Relaxed crystal structures

SrMgNi4 (F-43m), relaxed in r2SCAN:
{"group": "F-43m", "cell": {"a": 7.09}, "sites": [["Sr", "4a", 0, 0, 0], ["Mg", "4c", 0.25, 0.25, 0.25], ["Ni", "16e", 0.6235, 0.6235, 0.6235]]}

LaNi4Ag (F-43m), relaxed in r2SCAN:
{"group": "F-43m", "cell": {"a": 7.081}, "sites": [["La", "4a", 0, 0, 0], ["Ag", "4c", 0.25, 0.25, 0.25], ["Ni", "16e", 0.6238, 0.6238, 0.6238]]}

LaNi4Cd (P63mc), relaxed in r2SCAN:
{"group": "P6_3mc", "cell": {"a": 5.054, "c": 8.25}, "sites": [["La", "2b", "1/3", "2/3", 0.063], ["Cd", "2b", "1/3", "2/3", 0.4385], ["Ni", "2a", 0, 0, -0.0161], ["Ni", "6c", 0.8367, 0.1633, 0.2436]]}

LaNi4Cd (Cmmm), relaxed in r2SCAN:
{"group": "Cmmm", "cell": {"a": 9.102, "b": 5.041, "c": 4.099}, "sites": [["La", "2a", 0, 0, 0], ["Cd", "2c", 0.5, 0, 0.5], ["Ni", "4g", 0.3016, 0, 0], ["Ni", "4f", 0.25, 0.25, 0.5]]}

LaNi4Cd (Pmma), relaxed in r2SCAN:
{"group": "Pmma", "cell": {"a": 8.787, "b": 4.104, "c": 5.22}, "sites": [["La", "2e", 0.25, 0, 0.2444], ["Cd", "2b", 0, 0.5, 0], ["Ni", "2d", 0, 0.5, 0.5], ["Ni", "2f", 0.25, 0.5, 0.7157], ["Ni", "4i", 0.0974, 0, 0.7012]]}
